Relaxed point defects in HgMo2Te4 (P-3m1)

Each is one defect in a periodic cell, named by the atoms that it adds and removes. Nearby atoms may have rearranged, and its site needn't be the most stable one. Unless it was free, the lattice is the bulk crystal's, which may come from another functional.

Mo in place of one Hg atom (Hg8Mo19Te36, charge +3, atomic moments summing to 1 μB), relaxed in r2SCAN+rVV10:
63
Lattice="10.6014 0 0 5.3007 9.1811 0 0 0 17.0822" pbc="T T T"
Hg 5.985 2.641 0.088
Hg 8.996 2.911 0.103
Hg 12.332 3.044 0.069
Hg 7.426 6.466 0.102
Hg 13.604 7.56 0.461
Te 1.823 1.122 3.185
Te 5.368 1.14 3.151
Te 8.899 1.124 3.185
Te 3.617 4.2 3.182
Te 7.137 4.207 3.192
Te 10.66 4.185 3.183
Te 5.374 7.253 3.197
Te 8.88 7.257 3.184
Te 12.438 7.275 3.209
Mo 3.605 2.145 4.955
Mo 7.115 2.138 4.964
Mo 10.653 2.151 4.972
Mo 5.355 5.218 4.985
Mo 8.905 5.214 4.976
Mo 12.427 5.192 4.957
Mo 7.12 8.261 4.984
Mo 10.64 8.295 4.959
Mo 14.211 8.271 4.985
Te 12.417 7.251 6.75
Te 1.833 1.139 6.765
Te 5.355 1.136 6.771
Te 8.892 1.136 6.776
Te 3.59 4.184 6.766
Te 7.134 4.188 6.768
Te 10.67 4.19 6.774
Te 5.364 7.252 6.798
Te 8.902 7.257 6.778
Te 3.49 2.088 10.343
Te 7.032 2.083 10.328
Te 10.567 2.096 10.319
Te 5.26 5.137 10.331
Te 8.8 5.148 10.322
Te 12.32 5.142 10.31
Te 7.038 8.211 10.322
Te 10.55 8.198 10.346
Te 14.079 8.202 10.323
Mo 1.705 1.069 12.135
Mo 5.27 1.068 12.14
Mo 8.825 1.075 12.124
Mo 7.061 4.134 12.13
Mo 10.572 4.139 12.142
Mo 3.463 4.153 12.134
Mo 12.325 7.148 12.135
Mo 5.269 7.201 12.099
Mo 8.782 7.164 12.147
Te 3.485 2.087 13.918
Te 7.043 2.072 13.911
Te 10.558 2.095 13.924
Te 8.793 5.13 13.939
Te 12.32 5.143 13.95
Te 5.261 5.157 13.888
Te 7.017 8.207 13.935
Te 10.558 8.196 13.932
Te 14.083 8.191 13.902
Mo 5.122 7.157 15.811
Hg 4.121 4.843 17.03
Hg 0.337 0.386 17.065
Hg 10.445 5.897 17.053

Mo in place of one Hg atom (Hg8Mo19Te36, charge -1, atomic moments summing to 0.9 μB), relaxed in r2SCAN+rVV10:
63
Lattice="10.6014 0 0 5.3007 9.1811 0 0 0 17.0822" pbc="T T T"
Hg 10.281 0.633 0.241
Hg 8.075 5.818 0.231
Mo 6.835 8.081 1.614
Te 5.153 1.014 3.139
Te 1.631 1.108 3.078
Te 4.976 7.027 3.105
Te 8.632 0.989 3.212
Te 3.369 4.061 3.242
Te 6.878 4.068 3.178
Te 10.408 4.057 3.177
Te 8.743 7.128 3.183
Te 12.198 7.149 3.214
Mo 6.831 8.143 4.838
Mo 3.419 1.972 4.994
Mo 6.864 2.04 4.99
Mo 10.409 2.007 4.973
Mo 8.629 5.034 4.989
Mo 5.17 5.051 5.024
Mo 12.152 5.083 4.968
Mo 10.467 8.227 5.006
Mo 13.942 8.16 5.021
Te 1.596 0.946 6.714
Te 8.613 7.161 6.69
Te 5.147 1.02 6.832
Te 8.656 1.017 6.787
Te 10.424 4.045 6.78
Te 3.342 4.05 6.771
Te 6.908 4.06 6.822
Te 5.168 7.144 6.751
Te 12.183 7.114 6.798
Te 3.428 2.02 10.245
Te 5.193 5.089 10.248
Te 6.97 2.028 10.28
Te 10.496 2.025 10.253
Te 8.733 5.095 10.254
Te 12.265 5.093 10.271
Te 6.953 8.143 10.259
Te 14.018 8.149 10.255
Te 10.491 8.151 10.258
Mo 3.443 4.057 12.049
Mo 1.669 1.014 12.052
Mo 5.189 1.007 12.063
Mo 8.751 0.998 12.065
Mo 6.972 4.089 12.056
Mo 10.493 4.069 12.053
Mo 5.172 7.128 12.054
Mo 8.735 7.135 12.06
Mo 12.262 7.15 12.067
Te 5.189 5.09 13.847
Te 12.27 5.083 13.839
Te 6.947 8.144 13.842
Te 3.428 2.011 13.856
Te 6.971 2.026 13.859
Te 10.508 2.025 13.855
Te 8.732 5.094 13.855
Te 14.025 8.147 13.89
Te 10.484 8.159 13.873
Hg 5.219 6.743 16.711
Hg 3.145 0.16 16.818
Hg 9.024 3.153 16.982
Hg 12.379 3.29 17.032
Hg 11.25 6.413 16.993
Hg 5.048 3.294 17.073

Mo in place of one Te atom (Hg9Mo19Te35, charge +2), relaxed in r2SCAN+rVV10:
63
Lattice="10.6014 0 0 5.3007 9.1811 0 0 0 17.0822" pbc="T T T"
Hg 6.985 0.023 0.01
Hg 3.471 0.063 0.015
Hg 5.251 3.051 0.005
Hg 7.125 6.201 -0.001
Hg 10.596 6.168 0.044
Te 1.764 1.03 3.178
Te 5.305 1.026 3.188
Te 8.848 1.026 3.176
Te 3.535 4.091 3.174
Te 7.074 4.089 3.18
Te 10.608 4.085 3.19
Te 12.372 7.149 3.192
Te 5.307 7.154 3.18
Te 8.842 7.151 3.189
Mo 3.533 2.05 4.972
Mo 7.07 2.044 4.972
Mo 10.601 2.041 4.984
Mo 5.299 5.104 4.974
Mo 8.83 5.104 4.979
Mo 12.374 5.103 4.98
Mo 7.067 8.164 4.978
Mo 10.601 8.164 4.989
Mo 14.137 8.163 4.978
Te 1.778 1.026 6.771
Te 5.305 1.036 6.776
Te 8.833 1.024 6.773
Te 3.539 4.087 6.776
Te 7.069 4.085 6.773
Te 10.606 4.092 6.773
Te 5.306 7.145 6.774
Te 8.835 7.145 6.779
Te 12.377 7.147 6.782
Te 10.61 1.987 10.146
Te 5.298 5.04 10.306
Te 10.606 8.116 10.337
Te 3.52 1.995 10.379
Te 7.068 2.007 10.37
Te 8.835 5.035 10.371
Te 12.364 5.033 10.382
Te 7.066 8.088 10.366
Te 14.156 8.093 10.357
Mo 8.995 1.051 12.135
Mo 5.312 7.033 12.147
Mo 12.351 7.115 12.148
Mo 5.304 0.946 12.157
Mo 1.601 1.049 12.17
Mo 10.603 3.829 12.187
Mo 3.57 4.052 12.155
Mo 7.037 4.064 12.152
Mo 8.88 7.099 12.153
Mo 10.581 1.921 13.819
Te 3.48 1.991 13.937
Te 7.129 2 13.927
Te 8.857 4.997 13.948
Te 12.35 5.016 13.935
Te 7.049 8.117 13.934
Te 14.174 8.139 13.925
Te 5.295 5.038 13.996
Te 10.608 8.111 13.983
Hg 10.675 0.435 16.685
Hg 12.256 3.231 16.973
Hg 8.851 3.184 17.067
Hg 14.145 6.341 17.064

Mo in place of one Te atom (Hg9Mo19Te35, charge +4), relaxed in r2SCAN+rVV10:
63
Lattice="10.6014 0 0 5.3007 9.1811 0 0 0 17.0822" pbc="T T T"
Hg 4.221 2.922 0.002
Hg 11.981 8.993 0.048
Hg 11.2 5.969 0.148
Hg 3.648 0.151 0.231
Hg 7.217 2.854 0.155
Hg 14.927 8.398 0.276
Te 1.888 1.098 3.198
Te 5.428 1.104 3.229
Te 8.964 1.105 3.208
Te 3.656 4.162 3.223
Te 7.19 4.178 3.223
Te 10.725 4.15 3.199
Te 5.448 7.212 3.218
Te 8.98 7.23 3.23
Te 12.497 7.223 3.229
Mo 3.644 2.117 5.004
Mo 7.189 2.129 5.002
Mo 10.722 2.109 5.007
Mo 5.411 5.17 5.02
Mo 8.959 5.172 5.003
Mo 12.487 5.166 5.006
Mo 7.194 8.236 5.004
Mo 10.733 8.241 5.024
Mo 14.27 8.232 4.997
Te 1.891 1.091 6.8
Te 5.427 1.112 6.807
Te 8.952 1.093 6.792
Te 3.648 4.152 6.81
Te 7.192 4.161 6.806
Te 10.722 4.155 6.799
Te 5.43 7.22 6.804
Te 8.962 7.216 6.804
Te 12.509 7.216 6.805
Te 10.642 2.052 10.069
Te 5.344 5.117 10.236
Te 3.572 2.07 10.291
Te 7.097 2.066 10.284
Te 8.85 5.128 10.29
Te 12.427 5.114 10.28
Te 7.101 8.149 10.29
Te 10.619 8.16 10.292
Te 14.18 8.153 10.294
Mo 10.646 3.95 12.049
Mo 5.339 1.007 12.079
Mo 1.672 1.104 12.058
Mo 9.01 1.116 12.058
Mo 3.616 4.128 12.075
Mo 7.069 4.117 12.071
Mo 5.348 7.109 12.081
Mo 8.878 7.167 12.117
Mo 12.379 7.16 12.088
Mo 10.632 2.066 13.66
Te 3.513 2.064 13.839
Te 7.149 2.053 13.837
Te 14.2 8.212 13.843
Te 8.892 5.025 13.867
Te 5.343 5.106 13.923
Te 12.386 5.052 13.856
Te 7.038 8.234 13.89
Te 10.632 8.172 13.917
Hg 10.196 2.15 16.633
Hg 3.567 5.65 17.033
Hg 8.206 6.488 16.959

Mo in place of one Te atom (Hg9Mo19Te35, charge +1, atomic moments summing to 0.9 μB), loosely relaxed in r2SCAN+rVV10:
63
Lattice="10.6014 0 0 5.3007 9.1811 0 0 0 17.0822" pbc="T T T"
Hg 7.283 0.25 0.033
Hg 2.476 4 0.023
Hg 7 5.801 0.025
Hg 10.687 6.148 0.003
Hg 14.202 6.861 0.054
Te 5.282 0.937 3.212
Te 8.824 0.948 3.222
Te 1.744 0.957 3.203
Te 3.53 4.012 3.226
Te 7.053 4.005 3.201
Te 10.587 4.003 3.208
Te 5.287 7.076 3.214
Te 8.816 7.068 3.216
Te 12.349 7.067 3.206
Mo 3.513 1.957 5.004
Mo 7.035 1.966 5.002
Mo 10.585 1.967 5.015
Mo 5.294 5.032 5.009
Mo 8.809 5.014 5.002
Mo 12.344 5.028 5.004
Mo 7.04 8.094 5.006
Mo 10.581 8.08 5.013
Mo 14.111 8.072 5.007
Te 1.754 0.95 6.808
Te 5.281 0.948 6.808
Te 8.808 0.946 6.799
Te 3.522 4.01 6.797
Te 7.05 4.006 6.807
Te 10.584 4.016 6.805
Te 5.285 7.073 6.81
Te 8.811 7.066 6.8
Te 12.35 7.067 6.812
Te 10.544 2.055 10.136
Te 3.482 2.062 10.339
Te 5.242 5.087 10.281
Te 7.01 8.122 10.329
Te 10.559 8.187 10.332
Te 7.019 2.076 10.363
Te 8.792 5.11 10.359
Te 12.296 5.106 10.37
Te 14.098 8.155 10.353
Mo 5.249 1.027 12.137
Mo 1.569 1.077 12.089
Mo 8.962 1.116 12.116
Mo 10.536 3.926 12.146
Mo 3.503 4.109 12.133
Mo 6.982 4.145 12.142
Mo 5.251 7.07 12.129
Mo 8.825 7.181 12.141
Mo 12.306 7.183 12.142
Mo 10.62 1.91 13.842
Te 3.399 2.052 13.899
Te 7.096 2.08 13.892
Te 8.813 5.082 13.918
Te 12.276 5.066 13.912
Te 6.965 8.187 13.903
Te 14.147 8.215 13.909
Te 5.219 5.085 13.985
Te 10.564 8.196 13.97
Hg 1.005 1.266 16.561
Hg 9.08 3.17 16.821
Hg 4.993 2.247 17.049
Hg 8.69 8.588 17.063

Mo in place of one Te atom (Hg9Mo19Te35, charge -1, atomic moments summing to 0.8 μB), relaxed in r2SCAN+rVV10:
63
Lattice="10.6014 0 0 5.3007 9.1811 0 0 0 17.0822" pbc="T T T"
Hg 6.913 6.047 0.047
Te 1.755 1.013 3.203
Te 5.284 1.017 3.209
Te 8.809 1.01 3.206
Te 3.517 4.074 3.219
Te 7.051 4.072 3.212
Te 10.586 4.081 3.202
Te 5.281 7.137 3.213
Te 8.817 7.136 3.214
Te 12.353 7.135 3.21
Mo 3.51 2.022 5.009
Mo 7.041 2.031 5.008
Mo 10.583 2.033 4.984
Mo 5.284 5.093 5.007
Mo 8.815 5.081 5.003
Mo 12.339 5.093 5.009
Mo 14.112 8.147 5.009
Mo 7.038 8.158 5.004
Mo 10.587 8.156 5.002
Te 1.73 1.021 6.804
Te 5.285 1.011 6.808
Te 8.826 1.02 6.8
Te 3.514 4.073 6.802
Te 7.05 4.073 6.803
Te 10.581 4.055 6.802
Te 5.282 7.134 6.804
Te 8.817 7.135 6.791
Te 12.349 7.137 6.808
Te 3.461 1.995 10.204
Te 7.142 2.054 10.244
Te 12.297 5.05 10.207
Te 8.792 5.101 10.219
Te 7.05 8.111 10.222
Te 14.187 8.21 10.239
Te 5.292 5.09 10.264
Te 10.56 8.132 10.307
Mo 11.227 2.4 10.873
Mo 5.286 1.045 12.038
Mo 8.942 1.074 11.997
Mo 3.494 4.05 11.992
Mo 12.388 7.112 12.038
Mo 7.095 4.104 12.055
Mo 5.33 7.147 12.054
Mo 8.752 7.085 12.109
Mo 1.872 0.761 12.157
Mo 10.43 4.299 12.162
Te 7.112 2.011 13.795
Te 10.688 2.083 13.766
Te 5.247 5.063 13.798
Te 10.602 8.155 13.801
Te 14.134 8.204 13.8
Te 3.553 2.035 13.867
Te 12.382 5.11 13.864
Te 8.71 5.126 14.018
Te 7.033 8.032 14.011
Hg 3.559 0.007 17.046
Hg 10.64 0.078 17.046
Hg 5.383 3.064 17.046
Hg 8.949 3.051 17.042
Hg 10.621 6.143 17.05
Hg 14.165 6.176 17.045
Hg 12.316 9.157 17.027
Hg 12.352 3.049 17.063

Te in place of one Hg atom (Hg8Mo18Te37, charge +2), relaxed in r2SCAN+rVV10:
63
Lattice="10.6014 0 0 5.3007 9.1811 0 0 0 17.0822" pbc="T T T"
Hg 9.286 2.902 0.04
Hg 12.855 6.089 0.018
Hg 12.316 3.322 0.127
Hg 10.03 5.925 0.072
Hg 7.306 6.865 0.072
Hg 10.148 9.037 0.098
Te 8.925 1.04 3.21
Te 5.4 1.058 3.241
Te 3.635 4.097 3.222
Te 10.691 4.098 3.248
Te 5.387 7.158 3.217
Te 12.456 7.166 3.235
Te 1.853 1.031 3.271
Te 7.174 4.103 3.255
Te 8.922 7.161 3.256
Mo 7.165 2.047 5.029
Mo 3.626 2.062 5.032
Mo 10.672 2.051 5.031
Mo 5.381 5.117 5.023
Mo 8.93 5.12 5.041
Mo 12.462 5.111 5.019
Mo 7.141 8.157 5.036
Mo 10.685 8.185 5.027
Mo 14.226 8.179 5.015
Te 1.855 1.035 6.819
Te 5.391 1.042 6.825
Te 8.923 1.026 6.827
Te 3.623 4.098 6.823
Te 7.158 4.097 6.82
Te 10.697 4.096 6.826
Te 5.375 7.152 6.828
Te 8.925 7.159 6.83
Te 12.462 7.159 6.811
Te 7.144 1.979 10.226
Te 10.693 1.973 10.221
Te 5.39 5.008 10.21
Te 12.439 5.018 10.226
Te 7.174 8.097 10.212
Te 10.688 8.09 10.223
Te 3.63 1.968 10.304
Te 8.909 5.016 10.304
Te 14.22 8.099 10.343
Mo 5.497 7.004 12.028
Mo 8.929 7.127 12.049
Mo 1.809 0.926 12.05
Mo 5.451 0.913 12.064
Mo 8.92 1.084 12.062
Mo 7.087 3.971 12.063
Mo 10.732 3.967 12.059
Mo 3.622 4.076 12.05
Mo 12.362 7.011 12.055
Te 14.246 8.088 13.62
Te 3.621 1.967 13.815
Te 8.903 5.018 13.8
Te 7.167 8.08 13.847
Te 7.133 1.972 13.904
Te 10.701 1.966 13.884
Te 5.376 5.023 13.871
Te 12.439 5.008 13.855
Te 10.679 8.075 13.872
Te 14.708 8.06 16.387
Hg 6.453 3.949 16.966
Hg 1.874 0.542 17.065

Te in place of one Hg atom (Hg8Mo18Te37, charge +1, atomic moments summing to 0.7 μB), loosely relaxed in r2SCAN+rVV10:
63
Lattice="10.6014 0 0 5.3007 9.1811 0 0 0 17.0822" pbc="T T T"
Hg 9.369 2.834 0
Hg 12.496 3.385 0.003
Hg 10.132 5.887 0.036
Hg 12.902 6.325 0.043
Hg 10.188 8.987 0.054
Te 8.909 1.036 3.204
Te 5.389 1.06 3.231
Te 3.622 4.099 3.207
Te 7.166 4.104 3.249
Te 10.679 4.102 3.239
Te 5.384 7.15 3.242
Te 8.915 7.164 3.239
Te 12.44 7.17 3.248
Te 1.841 1.035 3.255
Mo 7.154 2.046 5.024
Mo 3.615 2.067 5.021
Mo 10.659 2.051 5.022
Mo 5.371 5.104 5.023
Mo 8.919 5.125 5.035
Mo 12.453 5.105 5.017
Mo 7.143 8.164 5.03
Mo 10.667 8.191 5.025
Mo 14.217 8.182 5.016
Te 1.844 1.039 6.81
Te 5.379 1.047 6.819
Te 8.913 1.029 6.825
Te 3.613 4.095 6.823
Te 7.15 4.094 6.818
Te 10.686 4.094 6.819
Te 5.373 7.149 6.818
Te 8.917 7.162 6.831
Te 12.447 7.158 6.806
Te 10.672 1.984 10.242
Te 12.428 5.033 10.246
Te 7.13 8.114 10.246
Te 10.658 8.111 10.24
Te 14.194 8.117 10.243
Te 3.605 1.987 10.257
Te 7.123 1.993 10.257
Te 5.361 5.043 10.251
Te 8.885 5.035 10.257
Mo 1.84 0.975 12.048
Mo 8.903 0.987 12.042
Mo 10.663 4.016 12.045
Mo 5.365 7.088 12.035
Mo 8.902 7.085 12.038
Mo 12.419 7.081 12.023
Mo 5.367 0.962 12.056
Mo 3.602 4.027 12.052
Mo 7.116 4.026 12.065
Te 10.671 1.976 13.842
Te 8.892 5.038 13.837
Te 12.422 5.04 13.82
Te 7.13 8.098 13.815
Te 10.666 8.086 13.826
Te 14.182 8.113 13.778
Te 3.603 1.982 13.861
Te 7.125 1.97 13.856
Te 5.343 5.058 13.851
Te 15.149 7.991 16.927
Hg 1.993 0.525 17.023
Hg 6.346 3.623 16.975
Hg 7.373 6.616 17.074

Te in place of one Hg atom (Hg8Mo18Te37, charge -1, atomic moments summing to 0.6 μB), relaxed in r2SCAN+rVV10:
63
Lattice="10.6014 0 0 5.3007 9.1811 0 0 0 17.0822" pbc="T T T"
Te 0.033 0.022 -0.001
Hg 4.854 2.738 0.005
Hg 7.011 5.918 0.005
Hg 3.716 6.098 0.02
Hg 8.459 8.933 0.016
Te 1.81 1.048 3.184
Te 5.327 1.027 3.199
Te 8.855 1.035 3.193
Te 3.562 4.092 3.201
Te 7.072 4.08 3.202
Te 10.623 4.094 3.192
Te 5.323 7.146 3.185
Te 8.857 7.148 3.189
Te 12.399 7.157 3.198
Mo 7.085 2.045 5.008
Mo 10.626 2.043 4.982
Mo 3.564 2.051 5.008
Mo 5.32 5.109 5.008
Mo 8.844 5.101 4.989
Mo 12.387 5.107 4.99
Mo 7.084 8.176 4.978
Mo 10.619 8.164 4.992
Mo 14.163 8.172 4.989
Te 1.791 1.031 6.789
Te 5.326 1.022 6.8
Te 8.868 1.031 6.791
Te 3.553 4.097 6.799
Te 7.088 4.089 6.799
Te 10.621 4.088 6.782
Te 8.85 7.15 6.78
Te 5.332 7.16 6.792
Te 12.394 7.152 6.787
Te 3.51 2.032 10.29
Te 7.053 2.035 10.293
Te 10.574 2.025 10.285
Te 5.282 5.096 10.292
Te 8.816 5.095 10.276
Te 12.352 5.09 10.277
Te 7.038 8.152 10.285
Te 10.58 8.161 10.276
Te 14.114 8.154 10.289
Mo 1.74 1.012 12.087
Mo 5.286 1.02 12.083
Mo 8.82 1.011 12.098
Mo 3.517 4.077 12.086
Mo 7.059 4.083 12.086
Mo 10.585 4.077 12.068
Mo 5.28 7.14 12.094
Mo 8.821 7.139 12.068
Mo 12.343 7.135 12.069
Te 3.504 2.026 13.877
Te 7.046 2.037 13.887
Te 10.582 2.038 13.89
Te 5.282 5.089 13.885
Te 8.83 5.103 13.874
Te 12.342 5.093 13.875
Te 7.052 8.148 13.883
Te 14.097 8.138 13.892
Te 10.579 8.158 13.876
Hg 7.454 0.188 17.068
Hg 12.159 3.125 17.055
Hg 8.862 3.228 17.074
Hg 10.976 6.445 17.078

Te in place of one Mo atom (Hg9Mo17Te37, charge +2, atomic moments summing to 1.6 μB), relaxed in r2SCAN+rVV10:
63
Lattice="10.6014 0 0 5.3007 9.1811 0 0 0 17.0822" pbc="T T T"
Hg 13.994 6.034 0.052
Hg 7.053 6.119 0.073
Hg 10.512 5.892 0.158
Te 2.003 1.059 3.116
Te 5.34 1.063 3.113
Te 8.662 1.093 3.137
Te 10.613 4.32 3.116
Te 12.415 7.288 3.113
Te 3.543 4.13 3.195
Te 7.049 4.151 3.19
Te 5.326 7.228 3.221
Te 8.862 7.277 3.151
Mo 8.797 5.281 4.923
Mo 12.414 5.313 4.931
Mo 3.713 2.041 5.006
Mo 6.936 2.084 5.012
Mo 5.29 5.161 4.99
Mo 7.155 8.197 5.032
Mo 10.657 8.232 4.993
Mo 14.097 8.187 5.036
Te 10.652 1.287 5.154
Te 10.606 4.117 6.494
Te 3.51 4.14 6.754
Te 7.085 4.17 6.762
Te 5.326 7.182 6.826
Te 8.907 7.168 6.827
Te 5.342 1.038 6.904
Te 12.375 7.186 6.858
Te 2.106 0.972 7.01
Te 8.565 1.005 7.02
Te 3.527 2.01 10.303
Te 7.057 2.011 10.305
Te 10.593 2.002 10.289
Te 5.287 5.067 10.285
Te 8.835 5.057 10.285
Te 12.343 5.057 10.283
Te 7.061 8.118 10.297
Te 10.591 8.123 10.297
Te 14.125 8.118 10.292
Mo 1.763 0.985 12.086
Mo 5.294 0.985 12.088
Mo 8.829 0.982 12.085
Mo 10.591 4.043 12.09
Mo 3.526 4.056 12.082
Mo 7.06 4.057 12.083
Mo 5.293 7.106 12.084
Mo 8.833 7.098 12.085
Mo 12.36 7.102 12.082
Te 3.522 2.008 13.879
Te 7.056 2.007 13.876
Te 10.589 1.995 13.881
Te 5.287 5.066 13.884
Te 8.823 5.06 13.889
Te 12.352 5.062 13.884
Te 7.058 8.116 13.878
Te 10.591 8.116 13.882
Te 14.12 8.116 13.879
Hg 5.277 9.083 17.038
Hg 12.353 9.15 16.997
Hg 8.807 9.177 16.995
Hg 1.733 2.974 17.067
Hg 8.797 2.994 17.061
Hg 5.315 3.067 17.061

Te in place of one Mo atom (Hg9Mo17Te37, charge -2), relaxed in r2SCAN+rVV10:
63
Lattice="10.6014 0 0 5.3007 9.1811 0 0 0 17.0822" pbc="T T T"
Hg 0.011 0.012 -0.001
Hg 5.304 3.043 0.015
Hg 8.851 3.076 0.027
Hg 12.36 3.075 0.039
Hg 7.055 6.119 0.03
Hg 14.115 6.128 0.022
Hg 10.585 6.087 0.052
Te 8.615 0.953 3.029
Te 2.014 0.958 3.057
Te 5.335 0.995 3.119
Te 3.492 4.07 3.248
Te 7.059 4.097 3.234
Te 10.588 4.174 3.19
Te 8.852 7.139 3.221
Te 5.307 7.158 3.226
Te 12.36 7.154 3.166
Te 10.608 1.484 5.009
Mo 3.701 1.975 5.003
Mo 6.93 2.031 5.001
Mo 5.27 5.107 5.004
Mo 8.819 5.158 5.01
Mo 12.349 5.218 5.007
Mo 14.069 8.133 5.001
Mo 7.122 8.18 5.005
Mo 10.63 8.189 5.005
Te 3.49 4.066 6.766
Te 7.055 4.093 6.78
Te 10.587 4.166 6.812
Te 8.852 7.141 6.801
Te 5.302 7.158 6.786
Te 2.015 0.959 6.934
Te 5.335 0.996 6.893
Te 12.36 7.152 6.851
Te 8.609 0.95 6.957
Te 3.535 2.042 10.284
Te 7.068 2.044 10.285
Te 10.603 2.037 10.275
Te 5.301 5.101 10.265
Te 8.829 5.098 10.269
Te 12.369 5.096 10.273
Te 7.066 8.147 10.279
Te 10.601 8.156 10.28
Te 14.138 8.155 10.281
Mo 1.77 1.013 12.077
Mo 5.303 1.022 12.078
Mo 8.841 1.018 12.078
Mo 3.541 4.087 12.079
Mo 7.064 4.089 12.08
Mo 10.599 4.085 12.073
Mo 5.302 7.133 12.079
Mo 8.836 7.136 12.079
Mo 12.372 7.138 12.077
Te 3.532 2.037 13.87
Te 7.067 2.038 13.87
Te 10.602 2.038 13.869
Te 5.299 5.098 13.881
Te 8.831 5.096 13.874
Te 12.364 5.096 13.87
Te 7.064 8.151 13.873
Te 10.602 8.156 13.871
Te 14.134 8.155 13.871
Hg 8.865 9.171 17.037
Hg 12.354 9.174 17.013

Te in place of one Mo atom (Hg9Mo17Te37, charge +1, atomic moments summing to 2.4 μB), relaxed in r2SCAN+rVV10:
63
Lattice="10.6014 0 0 5.3007 9.1811 0 0 0 17.0822" pbc="T T T"
Hg 13.984 6.046 0.043
Hg 7.017 6.122 0.047
Hg 10.46 5.929 0.143
Te 2.012 1.018 3.059
Te 5.341 1.048 3.105
Te 8.638 1.05 3.054
Te 12.39 7.251 3.13
Te 3.526 4.121 3.205
Te 7.069 4.146 3.195
Te 10.597 4.252 3.204
Te 5.319 7.213 3.214
Te 8.862 7.24 3.156
Mo 3.705 2.028 4.989
Mo 6.946 2.08 4.992
Mo 5.298 5.146 4.981
Mo 8.802 5.271 4.959
Mo 12.391 5.284 4.958
Mo 7.147 8.201 5.008
Mo 10.64 8.223 4.991
Mo 14.086 8.198 5.006
Te 10.644 1.341 5.078
Te 3.512 4.128 6.749
Te 10.595 4.214 6.67
Te 7.078 4.153 6.764
Te 5.315 7.186 6.789
Te 8.885 7.186 6.829
Te 12.372 7.201 6.846
Te 5.339 1.04 6.882
Te 2.069 0.982 6.973
Te 8.583 1.008 6.989
Te 3.533 2.012 10.308
Te 7.062 2.014 10.31
Te 10.598 2.004 10.293
Te 5.295 5.068 10.291
Te 8.834 5.062 10.293
Te 12.358 5.062 10.291
Te 7.066 8.12 10.298
Te 10.597 8.128 10.3
Te 14.133 8.123 10.296
Mo 1.767 0.987 12.092
Mo 5.299 0.986 12.097
Mo 8.836 0.986 12.092
Mo 10.598 4.046 12.091
Mo 3.534 4.057 12.093
Mo 7.064 4.059 12.094
Mo 5.3 7.106 12.09
Mo 8.838 7.104 12.091
Mo 12.367 7.109 12.088
Te 3.527 2.008 13.886
Te 7.062 2.008 13.883
Te 10.596 2.001 13.884
Te 5.293 5.069 13.892
Te 8.832 5.065 13.891
Te 12.357 5.066 13.886
Te 7.064 8.119 13.884
Te 10.598 8.118 13.887
Te 14.129 8.119 13.884
Hg 5.295 9.121 17.047
Hg 12.382 9.149 16.989
Hg 8.836 9.151 16.992
Hg 1.745 3.003 17.071
Hg 5.324 3.048 17.07
Hg 8.807 2.993 17.058

Te in place of one Mo atom (Hg9Mo17Te37, charge -1, atomic moments summing to 0.8 μB), relaxed in r2SCAN+rVV10:
63
Lattice="10.6014 0 0 5.3007 9.1811 0 0 0 17.0822" pbc="T T T"
Hg 5.303 3.044 0.016
Hg 8.858 3.079 0.018
Hg 12.357 3.075 0.024
Hg 7.049 6.119 0.031
Hg 10.573 6.081 0.044
Hg 14.112 6.129 0.026
Te 2.012 0.945 3.029
Te 8.619 0.957 3.043
Te 5.329 0.998 3.128
Te 3.489 4.073 3.243
Te 7.057 4.102 3.238
Te 10.586 4.169 3.213
Te 5.301 7.164 3.228
Te 8.856 7.156 3.22
Te 12.365 7.162 3.154
Te 10.636 1.454 5.008
Mo 3.672 1.974 5.001
Mo 6.93 2.029 5.004
Mo 5.263 5.11 5.004
Mo 8.825 5.167 5.009
Mo 12.348 5.227 5.005
Mo 14.063 8.129 5.003
Mo 7.115 8.189 5.006
Mo 10.646 8.189 5.007
Te 3.486 4.068 6.766
Te 7.054 4.099 6.778
Te 10.585 4.162 6.789
Te 5.297 7.162 6.785
Te 8.853 7.154 6.802
Te 5.324 0.999 6.884
Te 12.365 7.157 6.863
Te 2.013 0.947 6.964
Te 8.612 0.953 6.952
Te 3.536 2.041 10.289
Te 7.068 2.041 10.287
Te 10.601 2.035 10.278
Te 5.3 5.098 10.275
Te 8.832 5.097 10.273
Te 12.369 5.095 10.276
Te 7.067 8.149 10.283
Te 10.602 8.155 10.283
Te 14.138 8.153 10.283
Mo 1.77 1.016 12.079
Mo 5.305 1.018 12.081
Mo 8.839 1.017 12.081
Mo 3.539 4.084 12.081
Mo 7.068 4.085 12.08
Mo 10.601 4.081 12.075
Mo 5.303 7.135 12.081
Mo 8.838 7.136 12.08
Mo 12.373 7.136 12.079
Te 3.532 2.036 13.872
Te 7.067 2.038 13.873
Te 10.6 2.036 13.871
Te 5.299 5.096 13.879
Te 8.833 5.095 13.874
Te 12.365 5.094 13.873
Te 7.066 8.153 13.873
Te 10.602 8.153 13.871
Te 14.134 8.152 13.874
Hg 8.879 9.161 17.019
Hg 12.358 9.177 16.994
Hg 0.016 0.014 17.069
